Relaxed point defects in NaGaSi2O6 (C2/c)

Each is one defect in a periodic cell, named by the atoms that it adds and removes. Nearby atoms may have rearranged, and its site needn't be the most stable one. Unless it was free, the lattice is the bulk crystal's, which may come from another functional.

One interstitial Ga atom (Ga9Na8O48Si16, charge +2, atomic moments summing to 0.8 μB), loosely relaxed in r2SCAN:
81
Lattice="-9.5657 0 0.0049 -1.6037 8.6965 5.0266 1.6037 8.6965 -5.0266" pbc="T T T"
O 0.183 8.641 -4.953
O -2.309 8.048 -4.354
Si -6.338 7.914 -3.755
Si -0.765 7.951 -3.821
Ga -3.558 9.552 -3.79
Na 1.173 10.424 -3.82
O -0.251 6.489 -3.461
O -4.995 10.77 -3.514
O -4.796 8.013 -3.218
O -7.282 8.712 -2.67
O -2.541 12.924 -2.51
O -5.388 13.078 -2.452
O -5.341 4.502 -2.408
O -0.58 8.836 -2.442
O -7.891 5.047 -1.825
O -3.085 9.399 -1.826
O -7.883 13.674 -1.842
O -2.888 6.625 -1.505
Si -6.317 13.864 -1.372
Ga -9.124 3.515 -1.274
Si -6.347 5.195 -1.305
Ga -4.336 7.847 -1.28
Si -1.545 9.48 -1.295
Na -4.279 11.327 -1.296
Ga 0.34 12.31 -1.293
Na -4.377 2.633 -1.236
Si -2.415 5.143 -1.153
Na 0.302 6.914 -1.225
Si -7.094 9.403 -1.231
O -7.84 10.841 -1.223
Si -2.418 13.879 -1.172
O -0.949 2.194 -1.128
O -5.824 15.353 -1.102
O -5.829 6.667 -0.974
O -0.964 10.922 -0.825
O -0.855 4.972 -0.676
O -5.567 9.415 -0.699
O -0.861 13.757 -0.659
O -8.011 8.593 -0.094
O -3.372 4.464 -0.013
O -3.399 13.227 -0.037
O -6.198 4.282 0.053
O -1.416 8.561 0.075
O -6.123 13.085 0.071
O -8.691 3.591 0.665
O -3.913 7.993 0.654
Ga -8.645 10.437 0.714
O -8.634 12.482 0.681
O -3.735 2.095 0.968
O -8.456 6.304 0.994
O -3.724 10.85 0.991
O -8.513 15.148 0.993
Si -7.129 3.536 1.171
Ga -9.939 5.113 1.236
Na -5.119 6.068 1.241
Si -2.377 7.779 1.162
Ga -5.123 9.536 1.235
Si -7.06 12.444 1.202
Na -5.082 14.856 1.236
Si -3.225 3.552 1.343
Si -3.256 12.356 1.34
Ga -0.43 13.977 1.287
Si -7.9 7.738 1.356
O -6.718 10.854 1.431
O -1.817 6.335 1.503
Na -1.477 10.351 1.589
O -1.655 3.608 1.842
O -6.366 8.013 1.812
O -1.695 12.491 1.83
O -8.877 8.56 2.389
O -4.226 12.972 2.487
O -2.283 8.606 2.589
O -4.73 9.419 3.169
O -9.339 10.909 3.346
O -4.524 6.639 3.46
Si -3.177 9.44 3.688
Na -10.728 6.924 3.758
Ga -5.952 7.882 3.76
Si -8.766 9.47 3.78
O -7.219 9.406 4.298
O -9.71 8.752 4.897

One interstitial Si atom (Ga8Na8O48Si17, charge +4), loosely relaxed in r2SCAN:
81
Lattice="-9.5657 0 0.0049 -1.6037 8.6965 5.0266 1.6037 8.6965 -5.0266" pbc="T T T"
O -2.236 8.164 -4.352
Si -0.668 8.028 -3.863
Si -6.444 8.001 -3.768
Ga -3.483 9.659 -3.834
Na 1.187 10.495 -3.777
O -0.247 6.52 -3.495
O -5.018 10.74 -3.539
O -4.931 7.487 -3.343
O -5.371 4.956 -2.662
O -7.303 8.685 -2.59
O -0.537 8.923 -2.498
O -2.626 12.953 -2.538
O -5.386 13.039 -2.427
O -7.896 5.134 -1.861
O -3.151 9.273 -1.941
O -8.071 13.551 -1.844
Si -6.503 14.021 -1.756
O -2.864 6.591 -1.591
Na -4.404 2.743 -1.432
Si -1.605 9.482 -1.381
Si -6.34 5.27 -1.34
Na 0.16 6.954 -1.257
Na -4.317 11.242 -1.279
Ga -9.122 3.537 -1.23
Si -2.418 5.117 -1.158
Ga -4.302 7.745 -1.198
Ga 0.082 12.294 -1.243
Si -2.564 13.809 -1.141
O -0.957 2.292 -0.975
Si -7.107 9.225 -1.048
O -7.641 10.799 -0.977
O -1.207 10.976 -0.979
O -5.854 6.706 -0.831
O -5.542 9.282 -0.67
O -0.856 5.017 -0.645
O -0.995 13.784 -0.64
O -6.157 15.17 -0.578
O -6.184 4.259 -0.034
O -3.406 4.562 0.002
O -8.042 8.326 -0.046
O -1.391 8.571 -0.032
O -3.445 13.064 0.013
O -1.306 17.306 -0.001
O -6.512 13.05 0.052
Si -7.359 11.671 0.46
O -8.868 12.274 0.645
O -8.685 3.705 0.703
O -3.863 7.952 0.71
O -8.5 15.114 0.818
O -3.751 2.158 0.864
Si -6.899 14.503 0.922
O -3.677 10.696 0.984
Si -7.105 3.54 1.135
Si -2.296 7.9 1.157
Na -4.234 14.799 1.216
Si -3.299 3.6 1.315
Ga -0.53 5.04 1.271
Na -5.139 6.097 1.294
Ga -5.087 9.481 1.267
Na -0.623 10.415 1.322
Ga -0.546 13.825 1.298
Si -3.247 12.166 1.388
O -1.732 6.456 1.531
Si -7.91 7.86 1.516
O -6.594 10.726 1.472
O -1.747 3.599 1.847
O -8.345 6.304 1.783
O -1.698 12.388 1.876
O -6.368 8.018 1.973
O -8.902 8.754 2.425
O -2.146 8.818 2.517
O -4.19 12.867 2.529
O -4.636 9.444 3.197
O -9.265 11.057 3.517
O -4.762 6.557 3.604
Na -1.369 6.973 3.726
Si -3.067 9.54 3.663
Ga -5.844 8.073 3.819
Si -8.772 9.586 3.831
O -7.23 9.37 4.358
O -9.756 8.851 4.936

One interstitial Si atom (Ga8Na8O48Si17, charge +3, atomic moments summing to 0.6 μB), loosely relaxed in r2SCAN:
81
Lattice="-9.5657 0 0.0049 -1.6037 8.6965 5.0266 1.6037 8.6965 -5.0266" pbc="T T T"
O -2.223 8.166 -4.367
Si -0.667 8.041 -3.877
Ga -3.565 9.579 -3.786
Na 1.166 10.465 -3.786
Si -6.287 8.02 -3.73
O -0.208 6.538 -3.503
O -5.074 10.744 -3.528
O -4.771 8.065 -3.202
O -7.315 8.671 -2.64
O -5.486 4.572 -2.474
O -0.524 8.928 -2.5
O -2.603 12.96 -2.512
O -5.424 13.056 -2.439
O -3.091 9.37 -1.86
O -7.96 5.119 -1.811
O -8.026 13.641 -1.842
O -2.873 6.608 -1.569
Na -4.449 2.663 -1.406
Si -1.553 9.514 -1.357
Si -6.404 5.213 -1.272
Na 0.13 6.95 -1.258
Ga -4.298 7.83 -1.267
Na -4.331 11.279 -1.285
Ga 0.128 12.337 -1.255
Ga 0.382 3.51 -1.217
Si -2.459 5.124 -1.155
Si -7.111 9.229 -1.117
Si -2.518 13.843 -1.135
O -1.046 2.296 -0.989
O -5.828 6.669 -0.965
O -7.649 10.805 -1.036
O -1.118 10.994 -0.948
O -5.892 15.29 -0.892
O -5.565 9.29 -0.677
O -0.896 5.014 -0.643
O -0.945 13.803 -0.614
O -8.056 8.35 -0.112
O -3.428 4.536 0.008
O -1.355 8.583 -0.011
O -3.413 13.101 0.012
O -1.306 17.323 -0.011
O -6.246 4.29 0.062
O -6.476 12.972 0.093
Si -7.367 11.612 0.431
O -8.854 12.272 0.637
O -8.747 3.679 0.717
O -3.862 7.976 0.67
O -3.824 2.141 0.914
O -3.738 10.731 0.979
O -8.226 15.071 1.013
Si -2.306 7.918 1.15
Si -7.169 3.524 1.17
Si -6.776 14.166 1.205
Na -4.243 14.843 1.209
Si -3.32 3.573 1.328
Ga -0.557 5.063 1.261
Na -5.088 6.099 1.252
Ga -5.111 9.452 1.27
Na -0.625 10.429 1.342
Ga -0.536 13.814 1.334
Si -7.916 7.878 1.442
Si -3.27 12.188 1.38
O -1.763 6.47 1.55
O -6.658 10.639 1.45
O -8.387 6.31 1.594
O -1.752 3.611 1.848
O -6.371 7.974 1.896
O -1.718 12.385 1.883
O -8.902 8.749 2.381
O -2.172 8.844 2.507
O -4.216 12.895 2.516
Si -8.068 5.475 3.137
O -4.693 9.393 3.186
O -9.341 11.009 3.542
O -4.642 6.605 3.575
Si -3.134 9.528 3.648
Na -1.342 7.005 3.779
Ga -5.976 7.936 3.815
Si -8.782 9.547 3.818
O -7.239 9.395 4.329
O -9.733 8.734 4.898

O in place of one Na atom (Ga8Na7O49Si16, charge +1), loosely relaxed in r2SCAN:
80
Lattice="-9.5657 0 0.0049 -1.6037 8.6965 5.0266 1.6037 8.6965 -5.0266" pbc="T T T"
O -2.276 8.022 -4.382
Si -0.708 7.928 -3.881
Ga -3.505 9.483 -3.794
Si -6.352 7.802 -3.75
O -0.234 6.442 -3.508
O -7.661 10.841 -3.375
O -4.877 10.751 -3.408
O -4.807 7.949 -3.215
O -7.333 8.43 -2.598
O -0.573 8.768 -2.483
O -2.617 12.898 -2.543
O -5.494 4.326 -2.399
O -5.386 13.112 -2.351
O -3.078 9.335 -1.857
O -7.654 10.92 -1.867
O -7.977 5.003 -1.814
O -7.92 13.753 -1.812
O -2.889 6.591 -1.501
Ga 0.305 3.448 -1.352
Si -1.522 9.474 -1.374
Na -4.317 2.58 -1.284
Si -6.418 5.12 -1.313
Na 0.313 6.932 -1.274
Ga -4.346 7.817 -1.297
Si -7.143 9.338 -1.298
Ga 0.274 12.314 -1.274
Si -6.368 13.879 -1.278
Na -4.246 11.248 -1.234
Si -2.485 13.841 -1.194
Si -2.413 5.114 -1.137
O -1.129 2.317 -1.003
O -5.805 6.559 -0.992
O -1.002 10.945 -1.015
O -5.826 15.343 -0.985
O -5.63 9.383 -0.754
O -0.925 13.744 -0.678
O -0.847 4.965 -0.59
O -8.143 8.838 -0.125
O -3.408 4.451 -0.023
O -1.392 8.613 0.028
O -3.418 13.172 -0.03
O -1.38 17.242 -0.034
O -6.381 4.298 0.123
O -6.242 13.006 0.105
O -3.935 8.062 0.637
O -8.718 12.288 0.606
O -3.708 2.074 0.965
O -8.598 6.474 0.968
O -3.782 10.802 0.957
O -8.494 15.026 0.953
O -8.742 3.372 1.086
Na -5.126 6.112 1.216
Si -2.387 7.992 1.162
Ga -5.196 9.535 1.23
Na -0.448 10.442 1.246
Si -7.183 12.234 1.191
Na -5.065 14.795 1.24
Si -7.032 3.492 1.345
Si -3.231 3.541 1.343
Ga -0.53 5.327 1.339
Si -8.016 7.942 1.29
Si -3.26 12.258 1.327
Ga -0.432 13.899 1.255
O -6.626 10.769 1.477
O -1.925 6.522 1.579
O -6.457 8.009 1.773
O -1.686 12.357 1.785
O -1.71 3.807 1.876
O -8.933 8.707 2.4
O -2.218 8.907 2.512
O -4.165 12.949 2.498
O -4.729 9.366 3.165
O -4.593 6.597 3.434
O -9.402 10.96 3.599
Ga -5.986 7.876 3.732
Si -3.178 9.521 3.697
Na -1.364 7.018 3.816
Si -8.804 9.489 3.846
O -7.24 9.411 4.33
O -9.696 8.663 4.925

O in place of one Na atom (Ga8Na7O49Si16, charge -1), loosely relaxed in r2SCAN:
80
Lattice="-9.5657 0 0.0049 -1.6037 8.6965 5.0266 1.6037 8.6965 -5.0266" pbc="T T T"
O 0.194 8.616 -4.97
O -2.312 8.027 -4.349
Si -0.746 7.934 -3.833
Ga -3.602 9.53 -3.772
Si -6.435 7.962 -3.676
O -0.235 6.446 -3.527
O -5.044 10.772 -3.497
O -4.86 8.029 -3.194
O 0.391 11.34 -2.895
O -5.404 4.396 -2.461
O -7.327 8.712 -2.54
O -5.407 13.1 -2.46
O -0.651 8.733 -2.41
O -7.92 13.691 -1.863
O -7.906 5.027 -1.812
O -3.119 9.407 -1.835
O -2.945 6.652 -1.618
Si -6.367 13.83 -1.351
Na -4.388 2.575 -1.326
Si -6.344 5.109 -1.335
Si -2.422 5.19 -1.26
Na -9.107 6.98 -1.279
Ga -4.381 7.834 -1.257
Si -1.572 9.47 -1.288
Ga 0.37 3.491 -1.225
Na -4.435 11.279 -1.246
Si -2.375 13.801 -1.201
O -1.105 2.313 -1.113
Si -7.124 9.497 -1.128
O -7.457 11.04 -1.1
Ga -9.098 12.054 -1.143
O -5.802 6.57 -0.982
O -5.824 15.303 -1.041
O -1.064 10.902 -0.8
O -0.874 5.111 -0.749
O -0.824 13.678 -0.701
O -5.571 9.297 -0.643
O -3.474 4.536 -0.17
O -8.112 8.742 -0.06
O -3.331 13.067 -0.099
O -6.195 4.235 0.061
O -1.424 8.544 0.069
O -6.205 13.047 0.09
O -8.707 3.745 0.645
O -3.907 7.959 0.707
O -8.718 12.368 0.749
O -3.844 2.128 0.867
O -8.49 6.451 0.996
O -3.725 10.767 0.982
O -8.577 15.182 1.043
Si -7.184 3.535 1.17
Si -3.333 3.59 1.158
Ga -9.914 5.241 1.211
Si -2.36 7.874 1.219
Si -7.136 12.222 1.157
Na -5.223 14.819 1.225
O -1.705 3.777 1.344
Na -5.234 6.088 1.261
Si -7.972 7.918 1.342
Ga -5.14 9.515 1.277
Na -0.474 10.418 1.342
Si -3.193 12.235 1.319
Ga -9.969 13.889 1.28
O -1.813 6.418 1.57
O -6.551 10.789 1.556
O -6.421 8.015 1.845
O -1.65 12.381 1.835
O -4.113 4.25 2.416
O -8.933 8.643 2.442
O -4.166 12.995 2.394
O -2.211 8.763 2.592
O -4.71 9.344 3.203
O -4.546 6.558 3.486
O -9.348 10.948 3.525
Si -3.155 9.502 3.726
Na -10.776 6.922 3.808
Ga -5.961 7.839 3.778
Si -8.803 9.486 3.853
O -7.247 9.368 4.341
O -9.741 8.731 4.938

O in place of one Na atom (Ga8Na7O49Si16, charge -3), loosely relaxed in r2SCAN:
80
Lattice="-9.5657 0 0.0049 -1.6037 8.6965 5.0266 1.6037 8.6965 -5.0266" pbc="T T T"
O -2.254 8.057 -4.36
Si -0.702 7.891 -3.804
Ga -3.59 9.623 -3.826
Si -6.387 7.93 -3.706
O -0.235 6.363 -3.621
O -5.206 10.715 -3.515
O -4.821 8.016 -3.226
O -1.083 10.48 -3.058
O -7.309 8.652 -2.58
O -2.529 12.8 -2.465
O -5.393 4.397 -2.41
O -5.409 13.05 -2.409
O -0.597 8.378 -2.258
O -3.095 9.426 -1.906
O -7.883 5.027 -1.831
O -7.862 13.812 -1.78
Si -1.427 9.681 -1.586
Na -4.157 2.678 -1.461
O -2.979 6.581 -1.524
O -7.629 11.033 -1.415
Si -6.34 5.153 -1.3
Ga -4.313 7.916 -1.293
Na -4.293 11.307 -1.293
Ga 0.415 12.184 -1.329
Si -6.314 13.835 -1.303
Ga 0.37 3.482 -1.179
Na -9.057 6.88 -1.212
Si -7.159 9.535 -1.22
Si -2.373 13.781 -1.174
Si -2.398 5.151 -1.115
O -1.123 2.309 -0.998
O -5.767 6.615 -0.998
O -5.72 15.276 -0.978
O -0.819 5.09 -0.701
O -5.599 9.401 -0.701
O -0.917 11.005 -0.736
O -0.821 13.745 -0.67
O -8.068 8.764 -0.087
O -1.463 8.795 -0.02
O -3.336 13.138 -0.005
O -1.371 17.257 0.042
O -6.278 4.352 0.119
O -3.249 4.449 0.051
O -6.174 13.012 0.121
O -4.387 2.464 0.606
O -8.738 3.729 0.688
O -3.892 8.057 0.672
O -8.683 12.396 0.714
O -8.494 6.447 0.998
O -3.784 10.824 1.004
O -8.52 15.146 1.036
Si -2.299 8.052 1.113
Si -7.205 3.53 1.195
Na -4.901 5.975 1.177
Ga -5.161 9.519 1.241
Si -7.145 12.259 1.197
Ga -0.421 5.23 1.277
Si -7.95 7.911 1.304
Na -9.964 10.449 1.301
Ga -9.94 13.869 1.258
Na -5.104 14.825 1.27
Si -3.181 3.287 1.396
Si -3.198 12.259 1.376
O -1.742 6.606 1.496
O -6.596 10.792 1.521
O -6.398 8.006 1.815
O -1.648 3.908 1.883
O -1.651 12.348 1.888
O -8.917 8.651 2.395
O -4.152 12.971 2.501
O -2.192 8.873 2.558
O -4.689 9.342 3.197
O -4.531 6.531 3.432
O -9.356 10.929 3.531
Si -3.139 9.5 3.742
Na -1.28 6.96 3.77
Ga -5.917 7.834 3.768
Si -8.787 9.464 3.824
O -7.246 9.295 4.287
O -9.726 8.679 4.896

O in place of one Na atom (Ga8Na7O49Si16, charge -2, atomic moments summing to 0.9 μB), loosely relaxed in r2SCAN:
80
Lattice="-9.5657 0 0.0049 -1.6037 8.6965 5.0266 1.6037 8.6965 -5.0266" pbc="T T T"
O -2.265 8.062 -4.351
Si -0.71 7.868 -3.823
Ga -3.652 9.551 -3.81
Si -6.409 7.919 -3.702
O -0.245 6.351 -3.606
O -5.156 10.733 -3.505
O -4.839 8.001 -3.213
O -1.157 10.552 -3.07
O -7.321 8.643 -2.571
O -2.538 12.85 -2.491
O -5.388 4.399 -2.422
O -5.396 13.076 -2.424
O -0.592 8.433 -2.299
O -3.105 9.416 -1.903
O -7.883 5.011 -1.824
O -7.851 13.82 -1.786
O -2.975 6.59 -1.529
Si -1.471 9.617 -1.531
Na -4.183 2.67 -1.448
O -7.592 11.046 -1.439
Si -6.337 5.129 -1.302
Ga -4.345 7.884 -1.268
Na -4.336 11.305 -1.276
Ga -9.088 12.22 -1.308
Si -6.301 13.851 -1.307
Ga 0.369 3.474 -1.184
Na -9.052 6.896 -1.236
Si -7.158 9.538 -1.219
Si -2.378 13.8 -1.165
Si -2.396 5.158 -1.129
O -1.13 2.313 -0.991
O -5.781 6.592 -0.975
O -5.716 15.293 -0.977
O -0.838 10.955 -0.829
O -0.825 5.088 -0.699
O -5.6 9.381 -0.699
O -0.824 13.723 -0.671
O -8.082 8.791 -0.081
O -3.277 4.459 0.038
O -1.477 8.78 -0.009
O -3.339 13.13 -0.014
O -1.383 17.26 0.045
O -6.228 4.281 0.098
O -6.166 13.019 0.11
O -4.242 2.35 0.658
O -8.725 3.734 0.686
O -3.901 8.04 0.683
O -8.673 12.39 0.7
O -8.478 6.455 0.978
O -3.773 10.816 0.993
O -8.541 15.139 1.032
Si -2.315 8.034 1.134
Si -7.197 3.533 1.195
Na -5.011 6.021 1.219
Ga -5.159 9.521 1.242
Si -7.131 12.26 1.187
Ga -9.956 5.251 1.27
Si -7.951 7.923 1.301
Na -9.94 10.446 1.269
Ga -9.944 13.854 1.264
Na -5.106 14.816 1.265
Si -3.155 3.416 1.398
Si -3.2 12.254 1.372
O -1.739 6.594 1.501
O -6.586 10.794 1.515
O -6.4 8.014 1.818
O -1.624 3.914 1.88
O -1.648 12.337 1.873
O -8.918 8.644 2.402
O -4.154 12.964 2.501
O -2.195 8.871 2.562
O -4.695 9.353 3.199
O -4.521 6.557 3.462
O -9.366 10.926 3.525
Si -3.144 9.504 3.742
Na -1.278 6.957 3.775
Ga -5.921 7.854 3.766
Si -8.8 9.464 3.825
O -7.254 9.328 4.304
O -9.728 8.682 4.908

O in place of one Ga atom (Ga7Na8O49Si16, charge +1, atomic moments summing to 1.7 μB), loosely relaxed in r2SCAN:
80
Lattice="-9.5657 0 0.0049 -1.6037 8.6965 5.0266 1.6037 8.6965 -5.0266" pbc="T T T"
O -2.326 8.002 -4.359
Si -0.765 7.89 -3.883
Ga -3.581 9.506 -3.773
Na 1.201 10.415 -3.772
Si -6.394 7.889 -3.661
O -0.223 6.436 -3.542
O -4.967 10.777 -3.448
O -4.833 8.001 -3.185
O -2.577 12.931 -2.558
O -5.38 4.403 -2.463
O -7.336 8.604 -2.532
O -0.601 8.788 -2.508
O -7.893 5.01 -1.84
O -3.103 9.365 -1.834
O -2.964 6.581 -1.56
O -7.945 13.78 -1.606
O -7.666 10.971 -1.498
Na -9.107 6.955 -1.386
Si -1.542 9.503 -1.391
Na -4.386 2.595 -1.258
Si -6.341 5.109 -1.346
Ga -4.383 7.807 -1.272
Na -4.386 11.296 -1.257
Ga -9.102 12.253 -1.276
Si -6.365 13.812 -1.293
Ga 0.347 3.545 -1.238
Si -2.409 5.12 -1.226
Si -7.162 9.504 -1.174
Si -2.423 13.808 -1.169
O -1.101 2.275 -1.022
O -5.823 6.577 -0.971
O -1.002 10.954 -0.992
O -5.799 15.272 -0.961
O -0.822 5.087 -0.922
O -0.872 13.71 -0.674
O -5.615 9.333 -0.65
O -8.151 8.797 -0.056
O -8.162 0.088 -0.01
O -6.191 4.234 0.044
O -3.269 4.481 0.014
O -1.354 8.633 0.014
O -3.382 13.102 -0.049
O -1.429 17.304 0.015
O -6.141 12.889 0.062
O -8.664 3.441 0.598
O -3.871 7.938 0.685
O -8.696 12.349 0.692
O -3.799 2.086 0.927
O -8.752 6.554 0.883
O -3.716 10.733 0.975
O -8.535 15.128 1.028
Si -2.332 8.052 1.138
Si -7.15 3.513 1.164
O -0.415 5.87 1.211
Si -7.139 12.222 1.177
Na -5.183 14.76 1.249
Si -3.224 3.518 1.346
Na -5.187 6.037 1.254
Ga -5.186 9.543 1.255
Na -9.963 10.522 1.256
Si -3.228 12.221 1.334
Ga -0.401 13.858 1.253
Si -8.038 8.044 1.366
O -6.653 10.733 1.537
O -1.572 6.587 1.648
O -6.498 7.938 1.82
O -1.672 12.349 1.821
O -1.709 3.441 1.913
O -7.101 4.466 2.503
O -9.015 8.627 2.49
O -4.227 12.89 2.45
O -2.222 8.794 2.565
O -4.756 9.333 3.159
O -4.545 6.578 3.478
O -9.361 10.947 3.497
Si -3.21 9.504 3.683
Ga -5.989 7.803 3.781
Na -1.247 6.953 3.896
Si -8.825 9.497 3.896
O -7.264 9.358 4.342

O in place of one Ga atom (Ga7Na8O49Si16, charge -1), loosely relaxed in r2SCAN:
80
Lattice="-9.5657 0 0.0049 -1.6037 8.6965 5.0266 1.6037 8.6965 -5.0266" pbc="T T T"
O -2.315 8.003 -4.36
Si -0.757 7.906 -3.863
Ga -3.573 9.539 -3.784
Na 1.194 10.491 -3.792
Si -6.388 7.899 -3.716
O -0.218 6.45 -3.534
O -4.965 10.778 -3.453
O -4.83 7.999 -3.217
O -7.323 8.638 -2.599
O -2.577 12.925 -2.568
O -0.609 8.79 -2.48
O -5.404 4.383 -2.445
O -7.892 5.049 -1.84
O -3.103 9.36 -1.838
O -2.973 6.566 -1.555
O -7.684 10.957 -1.492
O -7.909 13.709 -1.526
Si -1.548 9.512 -1.35
Na -4.331 2.611 -1.262
Si -6.349 5.114 -1.329
Na 0.304 6.888 -1.291
Ga -4.374 7.812 -1.293
Na -4.343 11.305 -1.276
Ga 0.422 12.222 -1.324
Si -6.337 13.777 -1.263
Ga 0.348 3.577 -1.169
Si -2.383 5.107 -1.189
Si -7.164 9.494 -1.215
Si -2.419 13.808 -1.188
O -1.069 2.242 -1.054
O -5.812 6.584 -0.983
O -5.784 15.255 -0.959
O -0.834 5.037 -0.888
O -1.024 10.946 -0.923
O -5.619 9.353 -0.69
O -0.875 13.727 -0.679
O -8.126 8.74 -0.112
O -3.376 13.122 -0.052
O -3.335 4.415 -0.04
O -1.39 8.625 0.037
O -1.422 17.311 0.03
O -6.204 4.267 0.072
O -6.113 12.884 0.115
O -8.663 3.484 0.632
O -3.933 8.007 0.66
O -8.702 12.338 0.696
O -3.787 2.077 0.927
O -8.733 6.552 0.941
O -3.726 10.762 0.968
O -8.542 15.14 0.996
Si -2.381 7.967 1.129
Si -7.18 3.514 1.176
Na -5.138 6.029 1.233
Ga -5.174 9.547 1.234
Si -7.153 12.21 1.189
Si -3.189 3.512 1.339
O -1.907 6.423 1.327
Si -8.006 8.029 1.334
Na -0.459 10.511 1.278
Si -3.225 12.244 1.343
Ga -0.401 13.858 1.255
Na -5.157 14.758 1.27
O -6.649 10.723 1.538
O -9.854 6.134 1.751
O -6.466 7.952 1.808
O -1.671 12.368 1.817
O -1.71 3.473 1.903
O -8.961 8.675 2.442
O -4.238 12.904 2.442
O -7.05 4.426 2.558
O -2.214 8.734 2.558
O -4.734 9.327 3.155
O -4.55 6.577 3.463
O -9.346 10.976 3.457
Si -3.181 9.476 3.669
Na -10.765 6.901 3.788
Ga -5.986 7.808 3.773
Si -8.806 9.539 3.848
O -7.248 9.368 4.323
O -9.741 8.772 4.948

O in place of one Ga atom (Ga7Na8O49Si16, charge -3), loosely relaxed in r2SCAN:
80
Lattice="-9.5657 0 0.0049 -1.6037 8.6965 5.0266 1.6037 8.6965 -5.0266" pbc="T T T"
O 0.203 8.597 -4.956
O -2.295 8.005 -4.339
Si -0.741 7.895 -3.818
Ga -3.558 9.551 -3.789
Na 1.188 10.496 -3.767
Si -6.381 7.905 -3.725
O -0.217 6.437 -3.476
O -4.929 10.788 -3.459
O -4.821 7.996 -3.221
O -7.308 8.652 -2.606
O -2.607 12.877 -2.552
O -5.391 4.442 -2.459
O -0.607 8.781 -2.441
O -5.419 13.068 -2.444
O -3.1 9.377 -1.863
O -7.875 5.033 -1.845
O -7.92 13.718 -1.639
O -2.937 6.557 -1.544
O -7.706 10.951 -1.504
Na -4.359 2.615 -1.269
Si -6.34 5.142 -1.317
Ga -4.342 7.841 -1.275
Si -1.557 9.515 -1.317
Na -4.359 11.328 -1.279
Ga -9.116 12.269 -1.343
Si -6.374 13.825 -1.347
Ga -9.174 3.527 -1.185
Si -2.37 5.081 -1.213
Si -7.181 9.491 -1.195
Si -2.406 13.814 -1.208
O -1.017 2.219 -1.01
O -5.769 6.599 -0.998
Na 0.276 6.814 -0.984
O -5.781 15.283 -0.985
O -0.831 4.953 -0.91
O -1.006 10.956 -0.941
O -5.624 9.389 -0.71
O -0.878 13.722 -0.651
O -3.33 4.388 -0.074
O -8.11 8.781 -0.058
O -3.351 13.126 -0.052
O -6.167 4.245 0.051
O -1.47 8.659 0.06
O -6.133 12.961 0.078
O -8.62 3.408 0.601
O -3.913 8.087 0.609
O -8.682 12.356 0.695
O -3.77 2.08 0.911
O -8.113 6.363 0.946
O -3.721 10.781 0.943
O -8.548 15.152 0.983
Si -7.154 3.525 1.172
Si -2.379 7.836 1.197
Ga -5.146 9.558 1.238
Na -9.933 10.426 1.223
Si -7.126 12.268 1.172
Na -5.146 14.762 1.233
Si -3.197 3.526 1.333
Na -5.246 6.094 1.264
O -1.283 6.569 1.319
Si -7.876 7.85 1.306
Si -3.201 12.242 1.324
Ga -9.961 13.861 1.267
O -6.572 10.812 1.542
O -1.649 12.337 1.809
O -1.718 3.485 1.886
O -2.693 6.294 1.905
O -6.347 8.113 1.854
O -8.871 8.554 2.424
O -4.23 12.907 2.408
O -2.188 8.756 2.569
O -4.685 9.374 3.205
O -9.326 10.906 3.385
O -4.613 6.561 3.502
Na -10.676 6.855 3.642
Si -3.132 9.457 3.696
Ga -5.976 7.852 3.767
Si -8.777 9.468 3.781
O -7.228 9.373 4.327
O -9.711 8.759 4.928

O in place of one Ga atom (Ga7Na8O49Si16, charge -5), loosely relaxed in r2SCAN:
80
Lattice="-9.5657 0 0.0049 -1.6037 8.6965 5.0266 1.6037 8.6965 -5.0266" pbc="T T T"
O -2.327 7.982 -4.335
Si -6.381 7.904 -3.798
Si -0.772 7.875 -3.842
Ga -3.596 9.556 -3.792
Na 1.192 10.488 -3.788
O -0.227 6.429 -3.486
O -4.967 10.789 -3.386
O -4.826 8.044 -3.279
O -7.31 8.64 -2.673
O -2.614 12.906 -2.551
O -0.633 8.778 -2.465
O -5.46 13.068 -2.368
O -5.544 4.446 -2.34
O -3.11 9.386 -1.852
O -7.957 5.069 -1.844
O -7.939 13.615 -1.57
O -2.862 6.606 -1.527
O -7.782 10.88 -1.531
Ga -4.303 7.908 -1.291
Si -1.561 9.458 -1.299
Ga 0.418 12.206 -1.308
Na -4.525 2.702 -1.211
Si -2.405 5.102 -1.173
O -5.529 6.593 -1.185
Si -7.235 9.425 -1.221
Na -4.404 11.294 -1.209
Si -6.412 13.774 -1.237
Si -2.432 13.823 -1.194
Ga -9.182 3.558 -1.142
O -1.03 2.198 -1.003
Si -6.592 5.41 -0.946
Na 0.137 6.795 -0.948
O -1.045 10.895 -0.877
O -5.857 15.259 -0.932
O -0.881 4.924 -0.83
O -5.684 9.414 -0.723
O -0.902 13.718 -0.661
O -3.358 4.345 -0.082
O -8.158 8.667 -0.144
O -3.382 13.109 -0.059
O -1.506 8.52 0.03
O -1.437 17.284 0.05
O -6.126 4.172 0.113
O -6.177 12.95 0.186
O -7.38 6.255 0.3
O -3.971 8.2 0.609
O -8.636 3.467 0.671
O -8.734 12.328 0.723
O -8.552 15.153 0.917
O -3.801 2.084 0.955
O -3.814 10.803 0.991
Si -7.155 3.538 1.228
Na -4.984 6.154 1.215
Si -8.047 7.598 1.196
Si -2.462 7.813 1.179
Si -3.216 3.533 1.343
Ga -5.288 9.528 1.26
Na -9.953 10.386 1.281
Si -7.198 12.304 1.33
Si -3.249 12.252 1.346
Ga -9.935 13.852 1.281
Na -5.278 14.769 1.334
O -9.436 6.851 1.401
O -2.545 6.313 1.564
O -6.624 10.821 1.593
O -6.442 7.966 1.846
O -1.697 12.331 1.815
O -1.752 3.43 1.922
O -8.656 8.868 2.337
O -4.251 12.96 2.427
O -2.214 8.758 2.531
O -4.727 9.352 3.198
Na -10.593 6.773 3.319
O -4.639 6.571 3.544
O -9.36 10.995 3.486
Ga -6.068 7.831 3.734
Si -3.168 9.447 3.672
Si -8.757 9.545 3.751
O -7.229 9.413 4.378
O -9.708 8.763 4.861
